Relaxed structures from a DFT study of CHCHCHCCH adsorbed on Si-terminated CoSi2(111)

They can include metastable forms and reference structures, such as a clean host or a free molecule. Learned potentials proposed many of the starting structures, and made any amorphous part.

A slab (C5Co36H4Si72), relaxed in rev-vdW-DF2 with the first 54 atoms held:
117
Lattice="11.3475 0 0 -5.6737 9.8272 0 0 0 27.5" pbc="T T F"
Si 0 2.184 6
Si 3.783 2.184 6
Si 7.565 2.184 6
Si -1.891 5.46 6
Si 1.891 5.46 6
Si 5.674 5.46 6
Si -3.782 8.735 6
Si 0 8.735 6
Si 3.783 8.735 6
Co 1.891 1.092 6.772
Co 5.674 1.092 6.772
Co 9.456 1.092 6.772
Co 0 4.368 6.772
Co 3.783 4.368 6.772
Co 7.565 4.368 6.772
Co -1.891 7.643 6.772
Co 1.891 7.643 6.772
Co 5.674 7.643 6.772
Si 0 0 7.544
Si 3.783 0 7.544
Si 7.565 0 7.544
Si -1.891 3.276 7.544
Si 1.891 3.276 7.544
Si 5.674 3.276 7.544
Si -3.783 6.552 7.544
Si 0 6.552 7.544
Si 3.783 6.552 7.544
Si 1.891 1.092 9.088
Si 5.674 1.092 9.088
Si 9.456 1.092 9.088
Si 0 4.368 9.088
Si 3.783 4.368 9.088
Si 7.565 4.368 9.088
Si -1.891 7.643 9.088
Si 1.891 7.643 9.088
Si 5.674 7.643 9.088
Co 0 0 9.861
Co 3.783 0 9.861
Co 7.565 0 9.861
Co -1.891 3.276 9.861
Co 1.891 3.276 9.861
Co 5.674 3.276 9.861
Co -3.783 6.552 9.861
Co 0 6.552 9.861
Co 3.783 6.552 9.861
Si 0 2.184 10.633
Si 3.783 2.184 10.633
Si 7.565 2.184 10.633
Si -1.891 5.46 10.633
Si 1.891 5.46 10.633
Si 5.674 5.46 10.633
Si -3.782 8.735 10.633
Si 0 8.735 10.633
Si 3.783 8.735 10.633
Si -1.868 3.267 12.182
Si 1.921 3.264 12.192
Si 5.7 3.267 12.188
Si -3.764 6.527 12.196
Si 0.034 6.516 12.198
Si 3.802 6.526 12.184
Si -5.653 9.813 12.185
Si -1.858 9.814 12.186
Si 1.915 9.825 12.19
Co 0.018 2.174 12.935
Co 3.812 2.174 12.939
Co -1.869 5.441 12.949
Co 5.683 5.442 12.948
Co -3.755 8.729 12.922
Co 0.026 8.71 12.928
Co 3.798 8.717 12.931
Co 7.588 2.189 12.959
Co 1.926 5.431 12.969
Si 1.912 1.085 13.697
Si 5.698 1.076 13.687
Si 9.471 1.081 13.685
Si 0.017 4.352 13.727
Si -1.873 7.628 13.706
Si 1.911 7.623 13.703
Si 5.691 7.631 13.686
Si 3.81 4.341 13.773
Si 7.575 4.378 13.753
Si 0.04 2.141 15.229
Si 3.792 2.157 15.244
Si -3.765 8.736 15.219
Si 0.04 8.699 15.237
Si 3.794 8.752 15.23
Si 7.588 2.221 15.268
Si -1.875 5.429 15.264
Si 1.935 5.405 15.29
Si 5.653 5.445 15.251
Co 5.704 1.05 15.973
Co 1.924 1.065 16.011
Co 9.469 1.098 15.982
Co -0.012 4.317 16.039
Co -1.853 7.631 16.014
Co 1.934 7.594 16.004
Co 5.659 7.633 15.978
Co 7.555 4.495 16.105
Co 3.832 4.269 16.168
Si 1.914 9.792 16.635
Si 5.709 3.147 16.737
Si 1.855 3.22 16.686
Si 0.017 6.522 16.659
Si -3.778 6.699 16.654
Si -1.86 9.8 16.675
Si 5.681 9.808 16.658
Si 9.457 3.209 16.811
Si 3.816 6.573 16.769
C 6.808 3.959 18.046
C 8.227 3.974 18.002
C 3.791 5.149 18.038
H 2.78 5.181 18.48
H -2.645 4.686 18.698
C 6.107 4.717 19.066
C 4.8 5.127 19.079
H 6.689 4.912 19.974
H 4.462 5.55 20.034

A slab (C5Co36H4Si72), relaxed in rev-vdW-DF2 with the first 54 atoms held:
117
Lattice="11.3475 0 0 -5.6737 9.8272 0 0 0 27.5" pbc="T T F"
Si 0 2.184 6
Si 3.783 2.184 6
Si 7.565 2.184 6
Si -1.891 5.46 6
Si 1.891 5.46 6
Si 5.674 5.46 6
Si -3.782 8.735 6
Si 0 8.735 6
Si 3.783 8.735 6
Co 1.891 1.092 6.772
Co 5.674 1.092 6.772
Co 9.456 1.092 6.772
Co 0 4.368 6.772
Co 3.783 4.368 6.772
Co 7.565 4.368 6.772
Co -1.891 7.643 6.772
Co 1.891 7.643 6.772
Co 5.674 7.643 6.772
Si 0 0 7.544
Si 3.783 0 7.544
Si 7.565 0 7.544
Si -1.891 3.276 7.544
Si 1.891 3.276 7.544
Si 5.674 3.276 7.544
Si -3.783 6.552 7.544
Si 0 6.552 7.544
Si 3.783 6.552 7.544
Si 1.891 1.092 9.088
Si 5.674 1.092 9.088
Si 9.456 1.092 9.088
Si 0 4.368 9.088
Si 3.783 4.368 9.088
Si 7.565 4.368 9.088
Si -1.891 7.643 9.088
Si 1.891 7.643 9.088
Si 5.674 7.643 9.088
Co 0 0 9.861
Co 3.783 0 9.861
Co 7.565 0 9.861
Co -1.891 3.276 9.861
Co 1.891 3.276 9.861
Co 5.674 3.276 9.861
Co -3.783 6.552 9.861
Co 0 6.552 9.861
Co 3.783 6.552 9.861
Si 0 2.184 10.633
Si 3.783 2.184 10.633
Si 7.565 2.184 10.633
Si -1.891 5.46 10.633
Si 1.891 5.46 10.633
Si 5.674 5.46 10.633
Si -3.782 8.735 10.633
Si 0 8.735 10.633
Si 3.783 8.735 10.633
Si -1.865 3.254 12.188
Si 1.903 3.275 12.191
Si 5.702 3.258 12.189
Si -3.756 6.538 12.187
Si 0.026 6.542 12.184
Si 3.809 6.556 12.188
Si -5.644 9.812 12.192
Si -1.867 9.811 12.187
Si 1.923 9.811 12.184
Co 0.018 2.166 12.944
Co 3.79 2.173 12.925
Co -1.866 5.445 12.941
Co 5.698 5.446 12.941
Co -3.752 8.719 12.935
Co 0.021 8.721 12.938
Co 7.595 2.166 12.957
Co 1.913 5.465 12.954
Co 3.815 8.742 12.957
Si 1.901 1.072 13.713
Si 5.683 1.079 13.666
Si 0.023 4.355 13.695
Si 3.795 4.36 13.677
Si 7.585 4.355 13.704
Si -1.872 7.626 13.705
Si 5.689 7.633 13.707
Si 1.914 7.658 13.734
Si 9.479 1.084 13.77
Si 3.76 2.177 15.227
Si -1.893 5.437 15.24
Si 5.716 5.431 15.245
Si -3.756 8.695 15.247
Si -0.021 8.704 15.236
Si 0.008 2.166 15.259
Si 7.59 2.162 15.26
Si 1.905 5.515 15.261
Si 3.807 8.744 15.27
Co 5.631 1.093 15.945
Co 1.895 1.062 16.025
Co 7.584 4.334 16.024
Co 0.035 4.369 15.987
Co 3.78 4.359 15.966
Co -1.856 7.593 16.02
Co 5.672 7.604 16.005
Co 1.911 7.776 16.06
Co 9.512 1.099 16.159
Si 1.906 3.259 16.646
Si 5.653 3.267 16.627
Si 7.475 0.1 16.671
Si -1.839 3.317 16.659
Si -3.777 6.544 16.692
Si 3.792 6.482 16.729
Si -5.616 9.77 16.691
Si -1.896 9.799 16.667
Si 0.029 6.491 16.784
C 1.236 7.299 17.98
C 2.65 7.295 18.004
C 8.495 0.603 18.093
H 8.275 1.578 18.544
H 0.761 8.01 18.677
C 3.419 8.137 18.944
C 3.479 9.497 18.983
H 4.045 7.582 19.65
H 9.777 0.107 19.774
